Relaxed structures: Pnma SrZnO2(101) on C2/c Y2SiO5(10-1)

2 cells of SrZnO2(101) on 1 of Y2SiO5(10-1), with [010] along [010]; the film is strained by +0.6% and −1.8% in the plane and +0.7% along its normal. The learned potential PET-MAD placed the film on the substrate, for up to three pairs of terminations. DFT then relaxed up to 6 Å on each side of the interface, with the rest of the substrate held and the rest of the film rigid, and the same atoms of each slab alone.

The interface (144 O, 16 Si, 32 Sr, 32 Y and 32 Zn atoms), relaxed in r2SCAN+rVV10:
256
Lattice="6.704 0 0 0 12.4875 0 0 0 53.76" pbc="T T F"
O 2.984 3.178 6.708
O 0.395 9.418 6.683
O 1.784 0.654 6.845
O 1.585 6.897 6.848
Y 1.71 4.808 7.408
Y 1.655 11.051 7.402
Si 0.768 8.102 7.546
Si 2.59 1.858 7.558
O 6.327 4.35 7.637
O 3.739 10.589 7.638
O 3.911 1.316 8.395
Y 5.967 2.315 8.352
O 6.143 7.563 8.373
Y 4.083 8.552 8.354
O 1.522 2.506 8.672
O 1.824 8.751 8.673
O 6.327 0.091 9.04
O 3.731 6.327 9.04
Y 5.83 5.545 9.443
Y 4.233 11.784 9.448
O 1.383 5.298 9.62
O 1.971 11.54 9.617
O 5.968 3.351 10.234
O 4.085 9.591 10.235
Si 2.751 5.924 10.28
Si 0.605 12.168 10.276
Y 1.646 3.095 10.81
Y 1.706 9.342 10.81
O 3.372 4.613 11.015
O 6.68 10.858 11.007
O 0.918 0.916 11.247
O 2.44 7.162 11.246
O 5.743 5.852 11.764
O 4.314 12.095 11.766
O 3.344 2.121 12.051
O 0.009 8.365 12.051
Y 5.062 3.652 12.242
Y 4.994 9.896 12.242
O 0.649 3.321 12.723
O 2.703 9.565 12.723
Si 3.963 0.807 12.794
Si 6.093 7.051 12.794
Y 0.849 1.166 13.465
O 5.29 1.431 13.538
Y 2.503 7.409 13.465
O 4.766 7.675 13.538
O 2.914 0.32 13.94
O 0.438 6.564 13.94
O 2.914 5.276 14.14
O 0.438 11.52 14.14
O 5.29 4.165 14.543
O 4.766 10.408 14.543
Y 0.849 4.43 14.615
Y 2.503 10.674 14.615
Si 3.963 4.789 15.287
Si 6.093 11.032 15.287
O 0.649 2.274 15.358
O 2.703 8.518 15.358
Y 5.062 1.943 15.838
Y 4.994 8.187 15.838
O 3.344 3.474 16.029
O 0.009 9.718 16.029
O 4.334 6.005 16.28
O 5.722 12.249 16.28
O 0.982 4.715 16.867
O 2.37 10.959 16.867
O 3.361 1.002 17.117
O 6.695 7.246 17.117
Y 1.642 2.533 17.309
Y 1.71 8.777 17.309
O 6.055 2.202 17.789
O 4.001 8.446 17.789
Si 0.611 5.932 17.86
Si 2.741 12.175 17.86
Y 5.855 0.046 18.532
Y 4.201 6.29 18.532
O 1.414 0.312 18.604
O 1.938 6.556 18.604
O 6.266 5.444 19.006
O 3.79 11.688 19.006
O 3.79 4.157 19.206
O 6.266 10.4 19.206
O 1.414 3.046 19.609
O 1.938 9.289 19.609
Y 5.855 3.311 19.681
Y 4.201 9.555 19.681
O 6.055 1.155 20.424
Si 2.741 3.669 20.353
O 4.001 7.399 20.424
Si 0.611 9.913 20.353
Y 1.642 0.824 20.904
Y 1.71 7.068 20.904
O 6.66 8.566 20.993
O 3.376 2.346 21.067
O 2.406 4.887 21.347
O 0.963 11.117 21.358
O 5.768 3.623 21.983
O 4.329 9.899 21.976
O 0.107 6.133 22.187
O 3.238 12.396 22.308
Y 5.039 1.45 22.432
Y 5.055 7.701 22.358
O 0.64 1.075 22.83
O 2.728 7.281 22.859
Si 6.248 4.819 22.965
Si 3.864 11.058 23.021
Y 2.714 5.129 23.553
Y 0.718 11.347 23.599
O 4.966 5.549 23.721
O 0.218 9.027 23.745
O 5.162 11.771 23.76
O 3.405 3.001 23.938
O 0.657 4.236 24.035
O 2.767 10.418 24.073
Y 1.245 2.015 24.64
Y 2.242 8.221 24.691
O 4.561 8.249 24.721
O 5.551 1.859 24.915
Si 6.022 8.841 25.082
Si 4.268 2.772 25.315
O 0.816 0.096 25.386
O 2.836 6.248 25.498
O 5.975 10.269 25.808
Y 4.921 6.249 25.961
O 0.07 7.699 25.963
O 4.847 4.06 26.107
O 3.152 2.016 26.228
Y 5.468 12.388 26.151
Zn 3.474 10.045 27.521
Zn 0.066 9.985 27.557
O 3.761 11.88 27.665
Sr 6.603 4.003 28.031
Sr 3.225 4.068 28.035
O 1.8 9.268 28.022
O 6.625 11.847 28.062
Zn 3.229 1.159 28.211
O 5.025 9.153 28.242
O 4.963 5.889 28.26
O 5.021 2.117 28.535
O 1.566 5.718 28.533
O 1.602 2.22 28.604
Zn 0.002 1.14 28.77
Sr 0 7.536 29.139
Sr 3.292 7.572 29.259
Sr 1.662 11.26 29.892
Sr 5.004 11.28 29.909
Zn 1.604 5.216 30.421
Zn 4.982 5.232 30.4
O 3.292 0.455 30.576
O 3.33 4.222 30.611
O 6.612 4.181 30.596
O 6.698 0.482 30.656
O 3.323 9.645 31.007
O 6.697 9.669 30.992
O 5.014 7.006 31.083
Sr 1.66 2.343 31.228
Sr 4.966 2.316 31.194
O 1.644 7.003 31.153
Zn 5.02 8.914 31.732
Zn 1.645 8.917 31.757
Zn 6.677 0.002 32.527
Zn 3.317 12.48 32.468
Sr 3.321 6.555 33.024
Sr 6.673 6.555 33.024
O 3.321 1.911 33.1
O 6.673 1.911 33.1
O 1.645 11.76 33.258
O 4.997 11.76 33.258
O 1.646 8.428 33.636
O 4.998 8.428 33.636
O 1.646 4.7 33.681
O 4.997 4.7 33.681
Zn 3.322 3.682 33.865
Zn 6.674 3.682 33.865
Sr 3.321 10.19 34.423
Sr 6.673 10.19 34.423
Sr 1.645 1.294 35
Sr 4.997 1.294 35
Zn 1.646 7.801 35.56
Zn 4.998 7.801 35.56
O 3.322 6.783 35.743
O 6.674 6.783 35.743
O 3.322 3.055 35.789
O 6.674 3.055 35.789
O 3.322 12.216 36.175
O 6.674 12.216 36.175
O 1.646 9.575 36.318
O 4.998 9.575 36.318
Sr 1.645 4.929 36.399
Sr 4.997 4.929 36.399
Zn 1.646 11.486 36.938
Zn 4.998 11.486 36.938
Zn 3.322 2.588 37.679
Zn 6.674 2.588 37.679
Sr 3.321 9.146 38.217
Sr 6.673 9.146 38.217
O 3.321 4.502 38.293
O 6.673 4.502 38.293
O 1.645 1.864 38.451
O 4.997 1.864 38.451
O 1.646 11.019 38.829
O 4.998 11.019 38.829
O 1.646 7.291 38.873
O 4.997 7.291 38.873
Zn 3.322 6.273 39.057
Zn 6.674 6.273 39.057
Sr 3.321 0.293 39.616
Sr 6.673 0.293 39.616
Sr 1.645 3.885 40.193
Sr 4.997 3.885 40.193
Zn 1.646 10.392 40.753
Zn 4.998 10.392 40.753
O 3.322 9.374 40.936
O 6.674 9.374 40.936
O 3.322 5.646 40.982
O 6.674 5.646 40.982
O 3.322 2.319 41.368
O 6.674 2.319 41.368
O 1.646 12.166 41.511
O 4.998 12.166 41.511
Sr 1.645 7.52 41.591
Sr 4.997 7.52 41.591
Zn 1.646 1.589 42.131
Zn 4.998 1.589 42.131
Zn 3.322 5.187 42.888
Zn 6.674 5.187 42.888
Sr 3.321 11.764 43.39
Sr 6.673 11.764 43.39
O 3.321 7.097 43.487
O 6.673 7.097 43.487
O 1.646 4.471 43.642
O 4.998 4.471 43.642
O 1.645 1.07 44.004
O 4.997 1.07 44.004
O 1.647 9.91 43.971
O 4.999 9.91 43.971
Zn 3.323 8.877 44.177
Zn 6.675 8.877 44.177
Sr 3.322 2.828 44.741
Sr 6.674 2.828 44.741
Sr 1.646 6.58 45.462
Sr 4.998 6.58 45.462
Zn 1.647 0.525 46.052
Zn 4.999 0.525 46.052
O 3.323 8.396 46.126
O 6.674 8.396 46.126
O 3.323 11.908 46.145
O 6.675 11.908 46.145
O 1.644 2.342 46.515
O 4.996 2.342 46.515
Sr 1.648 10.057 46.513
Sr 5 10.057 46.513
O 3.325 4.987 46.675
O 6.677 4.987 46.675
Zn 1.65 4.09 47.091
Zn 5.002 4.09 47.091

The strained slab of Pnma SrZnO2(101) alone (64 O, 32 Sr and 32 Zn atoms), relaxed in r2SCAN+rVV10:
128
Lattice="6.704 0 0 0 12.4875 0 0 0 33.6" pbc="T T F"
Zn 3.349 9.989 7.009
Zn 6.701 9.989 7.009
O 1.673 9.098 7.435
O 5.025 9.099 7.435
Sr 3.348 4.021 7.61
Sr 6.7 4.021 7.61
O 3.347 11.728 7.596
O 6.699 11.728 7.596
O 1.672 2.174 7.962
O 5.024 2.174 7.962
O 1.672 5.691 7.98
O 5.024 5.691 7.98
Zn 3.348 1.061 8.063
Zn 6.7 1.061 8.063
Sr 3.347 7.504 8.661
Sr 6.699 7.503 8.659
Sr 1.671 11.245 9.378
Sr 5.024 11.245 9.377
Zn 1.672 5.2 9.932
Zn 5.024 5.2 9.932
O 3.348 0.517 10.1
O 6.699 0.517 10.1
O 3.348 4.16 10.123
O 6.7 4.16 10.123
O 3.348 9.603 10.459
O 6.699 9.604 10.46
O 1.671 6.985 10.613
O 5.023 6.985 10.613
Sr 1.671 2.321 10.725
Sr 5.023 2.321 10.725
Zn 1.671 8.893 11.228
Zn 5.024 8.893 11.228
Zn 3.347 0.002 11.981
Zn 6.699 0.002 11.981
Sr 3.347 6.557 12.518
Sr 6.699 6.557 12.518
O 3.347 1.913 12.594
O 6.699 1.913 12.594
O 1.671 11.762 12.751
O 5.023 11.762 12.751
O 1.671 8.43 13.13
O 5.024 8.43 13.13
O 1.671 4.702 13.174
O 5.023 4.702 13.174
Zn 3.348 3.684 13.358
Zn 6.7 3.684 13.358
Sr 3.347 10.191 13.917
Sr 6.699 10.191 13.917
Sr 1.671 1.296 14.493
Sr 5.023 1.296 14.493
Zn 1.672 7.803 15.054
Zn 5.024 7.803 15.054
O 3.348 6.785 15.236
O 6.699 6.785 15.236
O 3.348 3.057 15.282
O 6.7 3.057 15.282
O 3.348 12.217 15.668
O 6.699 12.217 15.668
O 1.672 9.577 15.812
O 5.024 9.577 15.812
Sr 1.671 4.931 15.892
Sr 5.023 4.931 15.892
Zn 1.672 11.487 16.432
Zn 5.024 11.487 16.432
Zn 3.348 2.589 17.172
Zn 6.699 2.589 17.172
Sr 3.347 9.148 17.71
Sr 6.699 9.148 17.71
O 3.347 4.504 17.786
O 6.699 4.504 17.786
O 1.671 1.865 17.944
O 5.023 1.865 17.944
O 1.671 11.021 18.322
O 5.024 11.021 18.322
O 1.671 7.293 18.366
O 5.023 7.293 18.366
Zn 3.348 6.275 18.551
Zn 6.7 6.275 18.551
Sr 3.347 0.295 19.109
Sr 6.699 0.295 19.109
Sr 1.671 3.887 19.686
Sr 5.023 3.887 19.686
Zn 1.672 10.393 20.246
Zn 5.024 10.393 20.246
O 3.348 9.376 20.429
O 6.699 9.376 20.429
O 3.348 5.648 20.475
O 6.7 5.648 20.475
O 3.348 2.321 20.861
O 6.699 2.321 20.861
O 1.672 12.167 21.004
O 5.024 12.167 21.004
Sr 1.671 7.522 21.085
Sr 5.023 7.522 21.085
Zn 1.672 1.591 21.624
Zn 5.024 1.591 21.624
Zn 3.348 5.189 22.381
Zn 6.7 5.189 22.381
Sr 3.347 11.766 22.884
Sr 6.699 11.766 22.884
O 3.347 7.098 22.98
O 6.699 7.098 22.98
O 1.672 4.472 23.135
O 5.024 4.472 23.135
O 1.67 1.072 23.497
O 5.022 1.072 23.497
O 1.673 9.912 23.464
O 5.025 9.912 23.464
Zn 3.349 8.879 23.67
Zn 6.701 8.879 23.67
Sr 3.347 2.829 24.235
Sr 6.699 2.829 24.235
Sr 1.672 6.582 24.955
Sr 5.024 6.582 24.955
Zn 1.673 0.526 25.545
Zn 5.025 0.526 25.545
O 3.348 8.398 25.619
O 6.7 8.398 25.619
O 3.349 11.909 25.639
O 6.701 11.909 25.639
O 1.67 2.344 26.009
O 5.022 2.344 26.009
Sr 1.674 10.059 26.006
Sr 5.026 10.059 26.006
O 3.351 4.989 26.168
O 6.703 4.989 26.168
Zn 1.676 4.092 26.584
Zn 5.027 4.092 26.584

The interface (144 O, 16 Si, 32 Sr, 32 Y and 32 Zn atoms), relaxed in r2SCAN+rVV10:
256
Lattice="6.704 0 0 0 12.4875 0 0 0 53.76" pbc="T T F"
O 3.948 6.205 6.625
O 6.107 12.444 6.627
O 1.373 5.324 7.063
O 1.976 11.562 7.061
Y 5.903 5.537 7.211
Y 4.15 11.778 7.207
Si 2.784 5.902 7.693
Si 0.568 12.144 7.694
O 6 3.556 7.817
O 4.055 9.799 7.818
Y 1.461 3.179 8.325
Y 1.892 9.421 8.325
O 0.897 0.965 8.632
O 3.217 4.616 8.633
O 2.464 7.208 8.635
O 0.14 10.86 8.64
O 4.377 12.091 9.346
O 5.678 5.846 9.35
O 3.307 2.072 9.466
O 0.044 8.314 9.467
Y 4.96 3.655 9.745
Y 5.098 9.901 9.745
Si 3.933 0.823 10.297
O 0.611 3.321 10.256
Si 6.122 7.066 10.301
O 2.741 9.565 10.256
Y 0.798 1.146 10.922
Y 2.554 7.391 10.924
O 5.234 1.468 11.057
O 4.821 7.712 11.059
O 2.868 0.327 11.416
O 0.482 6.572 11.423
O 2.921 5.271 11.658
O 0.429 11.515 11.658
O 5.29 4.165 12.061
Y 0.849 4.43 12.133
O 4.766 10.408 12.061
Y 2.503 10.674 12.133
Si 3.963 4.789 12.805
Si 6.093 11.032 12.805
O 0.649 2.274 12.876
O 2.703 8.518 12.876
Y 5.062 1.943 13.356
Y 4.994 8.187 13.356
O 3.344 3.474 13.547
O 0.009 9.718 13.547
O 4.334 6.005 13.798
O 5.722 12.249 13.798
O 0.982 4.715 14.385
O 2.37 10.959 14.385
O 3.361 1.002 14.636
O 6.695 7.246 14.636
Y 1.642 2.533 14.827
Y 1.71 8.777 14.827
O 6.055 2.202 15.307
O 4.001 8.446 15.307
Si 0.611 5.932 15.379
Si 2.741 12.175 15.379
Y 5.855 0.046 16.05
O 1.414 0.312 16.122
Y 4.201 6.29 16.05
O 1.938 6.556 16.122
O 6.266 5.444 16.525
O 3.79 11.688 16.525
O 3.79 4.157 16.725
O 6.266 10.4 16.725
O 1.414 3.046 17.127
O 1.938 9.289 17.127
Y 5.855 3.311 17.2
Y 4.201 9.555 17.2
O 6.055 1.155 17.942
Si 2.741 3.669 17.871
O 4.001 7.399 17.942
Si 0.611 9.913 17.871
Y 1.642 0.824 18.423
Y 1.71 7.068 18.423
O 3.361 2.355 18.614
O 6.695 8.599 18.614
O 2.37 4.886 18.864
O 0.982 11.13 18.864
O 5.722 3.596 19.452
O 4.334 9.84 19.452
O 0.009 6.127 19.702
O 3.344 12.37 19.702
Y 5.062 1.414 19.893
Y 4.994 7.658 19.893
O 0.649 1.083 20.374
Si 6.093 4.812 20.445
O 2.703 7.327 20.374
Si 3.963 11.056 20.445
Y 2.53 5.138 21.092
Y 0.818 11.39 21.118
O 4.776 5.436 21.194
O 5.285 11.68 21.176
O 0.443 4.33 21.587
O 2.918 10.601 21.603
O 2.881 3.07 21.913
O 0.462 9.328 21.994
O 5.224 1.897 22.205
O 4.825 8.164 22.219
Y 0.801 2.198 22.286
Y 2.561 8.475 22.254
O 0.559 -0.001 22.986
Si 3.95 2.549 23.035
O 2.763 6.253 22.956
Si 6.063 8.838 23.109
Y 5.054 5.952 23.544
Y 4.943 12.176 23.478
O 3.301 1.24 23.776
O 6.63 7.519 23.905
O 4.438 3.747 24.003
O 5.534 10.051 24.031
O 2.308 8.625 24.428
O 0.937 2.391 24.491
O 0.096 5.003 24.789
Y 1.888 6.399 24.818
O 3.233 11.208 24.823
Y 1.422 0.143 24.901
Si 2.435 9.885 25.448
O 5.874 0.205 25.456
Si 0.772 3.659 25.479
O 4.037 6.227 25.529
O 0.995 10.512 25.863
O 2.218 4.204 25.972
Y 4.41 4.188 26.279
Y 5.27 10.778 26.416
O 6.417 3.251 26.625
O 3.412 9.322 26.611
Zn 6.218 1.221 27.176
Zn 3.034 1.081 27.588
O 3.525 11.797 27.843
O 4.535 2.175 27.948
Sr 3.235 7.183 27.995
O 1.36 1.728 28.118
Sr 6.488 7.098 28.077
O 6.364 11.815 28.101
O 4.767 5.267 28.35
O 1.471 5.498 28.507
O 5.011 9.029 28.632
Zn 3.114 10.029 28.563
O 1.497 8.86 28.734
Zn 6.684 10.035 28.864
Sr 6.495 3.541 29.144
Sr 3.023 3.586 29.343
Sr 1.411 12.441 29.9
Sr 4.811 12.373 29.94
Zn 4.805 5.894 30.409
Zn 1.462 5.957 30.412
O 6.449 6.934 30.63
O 3.118 10.676 30.598
O 3.176 6.941 30.663
O 6.525 10.692 30.717
O 3.104 1.519 31.035
O 6.466 1.517 31.027
O 4.78 4.131 31.125
O 1.422 4.169 31.178
Sr 1.483 8.775 31.305
Sr 4.82 8.808 31.25
Zn 4.795 2.247 31.787
Zn 1.424 2.254 31.801
Zn 3.122 11.166 32.503
Zn 6.487 11.167 32.574
Sr 3.128 4.613 33.068
Sr 6.48 4.613 33.068
O 3.128 9.257 33.143
O 6.48 9.257 33.143
O 1.452 11.896 33.301
O 4.804 11.896 33.301
O 1.452 2.74 33.68
O 4.804 2.74 33.68
O 1.452 6.468 33.724
O 4.804 6.468 33.724
Zn 3.129 7.486 33.908
Zn 6.481 7.486 33.908
Sr 3.128 0.979 34.467
Sr 6.48 0.979 34.467
Sr 1.452 9.874 35.043
Sr 4.804 9.874 35.043
Zn 1.453 3.367 35.604
Zn 4.805 3.367 35.604
O 3.128 4.385 35.786
O 6.481 4.385 35.786
O 3.129 8.113 35.832
O 6.481 8.113 35.832
O 3.128 11.44 36.218
O 6.481 11.44 36.218
O 1.453 1.593 36.362
O 4.805 1.593 36.362
Sr 1.452 6.239 36.442
Sr 4.804 6.239 36.442
Zn 1.453 12.17 36.982
Zn 4.805 12.17 36.982
Zn 3.128 8.581 37.722
Zn 6.481 8.581 37.722
Sr 3.128 2.022 38.26
Sr 6.48 2.022 38.26
O 3.128 6.666 38.336
O 6.48 6.666 38.336
O 1.452 9.305 38.494
O 4.804 9.305 38.494
O 1.452 0.149 38.872
O 4.804 0.149 38.872
O 1.452 3.877 38.916
O 4.804 3.877 38.916
Zn 3.129 4.895 39.101
Zn 6.481 4.895 39.101
Sr 3.128 10.875 39.659
Sr 6.48 10.875 39.659
Sr 1.452 7.283 40.236
Sr 4.804 7.283 40.236
Zn 1.453 0.776 40.796
Zn 4.805 0.776 40.796
O 3.128 1.794 40.979
O 6.481 1.794 40.979
O 3.129 5.522 41.025
O 6.481 5.522 41.025
O 3.128 8.849 41.411
O 6.481 8.849 41.411
Sr 1.452 3.648 41.635
Sr 4.804 3.648 41.635
O 1.453 11.49 41.554
O 4.805 11.49 41.554
Zn 1.453 9.579 42.174
Zn 4.805 9.579 42.174
Zn 3.129 5.981 42.931
Zn 6.481 5.981 42.931
Sr 3.128 11.892 43.434
Sr 6.48 11.892 43.434
O 3.128 4.072 43.53
O 6.48 4.072 43.53
O 1.453 6.698 43.685
O 4.805 6.698 43.685
O 1.454 1.258 44.014
O 4.806 1.258 44.014
O 1.452 10.098 44.047
O 4.803 10.098 44.047
Zn 3.13 2.291 44.22
Zn 6.482 2.291 44.22
Sr 3.128 8.341 44.785
Sr 6.481 8.341 44.785
Sr 1.453 4.588 45.505
Sr 4.805 4.588 45.505
Zn 1.454 10.644 46.095
Zn 4.806 10.644 46.095
O 3.129 2.772 46.169
O 6.481 2.772 46.169
O 3.13 11.748 46.189
O 6.482 11.748 46.189
Sr 1.455 1.111 46.556
Sr 4.807 1.111 46.556
O 1.451 8.826 46.559
O 4.803 8.826 46.559
O 3.132 6.181 46.718
O 6.484 6.181 46.718
Zn 1.456 7.078 47.134
Zn 4.809 7.078 47.134

The interface (144 O, 16 Si, 32 Sr, 32 Y and 32 Zn atoms), relaxed in r2SCAN+rVV10:
256
Lattice="6.704 0 0 0 12.4875 0 0 0 53.76" pbc="T T F"
O 3.948 6.205 6.684
O 6.107 12.444 6.686
O 1.373 5.324 7.123
O 1.976 11.562 7.12
Y 5.903 5.537 7.271
Y 4.15 11.778 7.267
Si 2.784 5.902 7.752
Si 0.568 12.144 7.753
O 6 3.556 7.877
O 4.055 9.799 7.878
Y 1.461 3.179 8.384
Y 1.892 9.421 8.385
O 0.897 0.965 8.692
O 3.217 4.616 8.693
O 2.464 7.208 8.695
O 0.14 10.86 8.699
O 5.678 5.846 9.41
O 4.377 12.091 9.406
O 3.307 2.072 9.525
O 0.044 8.314 9.526
Y 4.96 3.655 9.804
Y 5.098 9.901 9.805
O 0.611 3.321 10.315
O 2.741 9.565 10.315
Si 3.933 0.823 10.357
Si 6.122 7.066 10.361
Y 0.798 1.146 10.982
Y 2.554 7.391 10.983
O 5.234 1.468 11.116
O 4.821 7.712 11.118
O 2.868 0.327 11.476
O 0.482 6.572 11.482
O 2.921 5.271 11.718
O 0.429 11.515 11.717
O 5.29 4.165 12.121
O 4.766 10.408 12.121
Y 0.849 4.43 12.193
Y 2.503 10.674 12.193
O 0.649 2.274 12.936
Si 3.963 4.789 12.865
O 2.703 8.518 12.936
Si 6.093 11.032 12.865
Y 5.062 1.943 13.416
Y 4.994 8.187 13.416
O 3.344 3.474 13.607
O 0.009 9.718 13.607
O 4.334 6.005 13.858
O 5.722 12.249 13.858
O 0.982 4.715 14.445
O 2.37 10.959 14.445
O 3.361 1.002 14.696
O 6.695 7.246 14.696
Y 1.642 2.533 14.887
Y 1.71 8.777 14.887
O 6.055 2.202 15.367
Si 0.611 5.932 15.438
O 4.001 8.446 15.367
Si 2.741 12.175 15.438
Y 5.855 0.046 16.11
Y 4.201 6.29 16.11
O 1.414 0.312 16.182
O 1.938 6.556 16.182
O 6.266 5.444 16.584
O 3.79 11.688 16.584
O 3.79 4.157 16.784
O 6.266 10.4 16.784
O 1.414 3.046 17.187
O 1.938 9.289 17.187
Y 5.855 3.311 17.259
Y 4.201 9.555 17.259
Si 2.741 3.669 17.931
Si 0.611 9.913 17.931
O 6.055 1.155 18.002
O 4.001 7.399 18.002
Y 1.642 0.824 18.482
Y 1.71 7.068 18.482
O 3.361 2.355 18.673
O 6.695 8.599 18.673
O 2.37 4.886 18.924
O 0.982 11.13 18.924
O 5.722 3.596 19.511
O 4.334 9.84 19.511
O 0.009 6.127 19.762
O 3.344 12.37 19.762
Y 5.062 1.414 19.953
Y 4.994 7.658 19.953
O 0.649 1.083 20.433
O 2.703 7.327 20.433
Si 6.093 4.812 20.504
Si 3.963 11.056 20.504
Y 2.526 5.104 21.12
Y 0.804 11.374 21.176
O 4.779 5.435 21.266
O 5.259 11.662 21.307
O 0.479 4.287 21.583
O 2.857 10.55 21.576
O 2.892 2.929 21.812
O 0.457 9.233 22.036
O 5.272 1.93 22.3
Y 2.55 8.475 22.32
Y 0.813 2.197 22.355
O 4.801 8.204 22.36
Si 3.92 2.527 23.01
O 2.626 6.263 22.951
O 0.649 0.013 23.066
Si 6.083 8.841 23.205
Y 4.897 5.975 23.583
Y 5.098 12.196 23.664
O 3.368 1.257 23.873
O 4.126 3.811 23.957
O 6.521 7.54 24.112
O 5.827 10.117 24.145
O 6.651 4.872 24.419
O 3.32 11.147 24.524
O 0.898 2.368 24.649
O 2.383 8.562 24.584
Y 1.664 6.351 24.784
Y 1.632 0.141 24.943
Si 0.332 3.666 25.459
O 3.82 6.097 25.486
Si 2.886 9.861 25.452
O 6.132 0.017 25.685
Y 3.753 3.965 26.169
O 1.597 4.407 26.21
O 1.561 10.535 26.156
O 4.103 9.378 26.408
O 5.837 3.311 26.483
Y 6.074 10.447 26.574
Zn 5.791 0.821 27.434
Sr 4.958 7.193 27.403
O 3.353 2.268 27.682
Sr 1.766 7.311 28.136
Zn 2.071 1.02 28.197
O 3.529 5.416 28.217
O 6.694 5.763 28.288
O 0.037 9.068 28.34
O 5.332 11.608 28.389
O 0.282 1.764 28.585
Sr 1.616 3.901 28.805
O 1.957 11.827 28.874
Sr 5.152 3.458 29.055
O 3.411 8.744 29.124
Zn 1.848 9.961 29.158
Zn 5.045 9.781 29.258
Zn 3.548 6.003 30.114
Zn 6.646 6.076 30.173
Sr 0.1 12.142 30.467
O 3.391 4.159 30.741
O 1.746 6.788 30.703
Sr 3.493 12.053 30.722
O 0.06 4.199 30.786
O 5.08 6.82 31.008
O 5.102 1.481 31.223
O 1.708 10.233 31.184
O 5.153 10.247 31.174
O 1.779 1.374 31.37
Zn 0.127 2.41 31.511
Zn 3.402 2.421 31.53
Sr 3.404 8.464 31.863
Sr 0.077 8.477 32.021
Sr 1.752 4.87 32.6
Sr 5.1 4.837 32.676
Zn 1.754 10.833 33.156
Zn 5.106 10.833 33.156
O 0.078 11.851 33.339
O 3.43 11.851 33.339
O 0.079 3.091 33.385
O 3.431 3.091 33.385
O 0.078 6.418 33.771
O 3.43 6.418 33.771
O 1.755 9.059 33.914
O 5.107 9.059 33.914
Sr 1.754 1.217 33.995
Sr 5.106 1.217 33.995
Zn 1.755 7.148 34.534
Zn 5.107 7.148 34.534
Zn 0.078 3.559 35.275
Zn 3.43 3.559 35.275
Sr 0.078 9.488 35.813
Sr 3.43 9.488 35.813
O 0.078 1.644 35.889
O 3.43 1.644 35.889
O 1.754 4.283 36.046
O 5.106 4.283 36.046
O 1.754 7.615 36.425
O 5.106 7.615 36.425
O 1.754 11.342 36.469
O 5.106 11.342 36.469
Zn 0.079 12.361 36.653
Zn 3.43 12.361 36.653
Sr 0.078 5.853 37.212
Sr 3.43 5.853 37.212
Sr 1.754 2.261 37.788
Sr 5.106 2.261 37.788
Zn 1.754 8.242 38.349
Zn 5.106 8.242 38.349
O 0.078 9.26 38.531
O 3.43 9.26 38.531
O 0.079 0.5 38.577
O 3.431 0.5 38.577
O 0.078 3.827 38.964
O 3.43 3.827 38.964
O 1.755 6.468 39.107
O 5.107 6.468 39.107
Sr 1.754 11.114 39.187
Sr 5.106 11.114 39.187
Zn 1.755 4.557 39.727
Zn 5.107 4.557 39.727
Zn 0.078 0.968 40.467
Zn 3.43 0.968 40.467
Sr 0.078 6.897 41.005
Sr 3.43 6.897 41.005
O 0.078 11.541 41.081
O 3.43 11.541 41.081
O 1.754 1.692 41.239
O 5.106 1.692 41.239
O 1.754 5.024 41.617
O 5.106 5.024 41.617
O 1.754 8.752 41.661
O 5.106 8.752 41.661
Zn 0.079 9.77 41.846
Zn 3.43 9.77 41.846
Sr 0.078 3.282 42.381
Sr 3.43 3.282 42.381
Sr 1.753 12.114 43.057
Sr 5.105 12.114 43.057
Zn 1.755 5.684 43.526
Zn 5.107 5.684 43.526
O 0.079 6.657 43.678
O 3.431 6.657 43.678
O 0.078 10.407 43.766
O 3.43 10.407 43.766
O 0.079 1.275 44.223
O 3.431 1.275 44.223
O 1.754 3.915 44.281
O 5.106 3.915 44.281
Sr 1.754 8.531 44.339
Sr 5.106 8.531 44.339
Zn 1.755 2.056 44.853
Zn 5.107 2.056 44.853
Zn 0.08 10.672 45.782
Zn 3.432 10.672 45.782
O 0.077 8.812 46.116
O 3.429 8.812 46.116
Sr 0.079 4.317 46.199
Sr 3.431 4.317 46.199
O 1.755 11.688 46.235
O 5.107 11.688 46.235
O 1.754 2.451 46.785
O 5.106 2.451 46.785
O 1.757 6.128 46.835
O 5.109 6.128 46.835
Zn 0.082 7.156 46.878
Zn 3.434 7.156 46.878
Sr 0.08 0.758 47.065
Sr 3.432 0.758 47.065
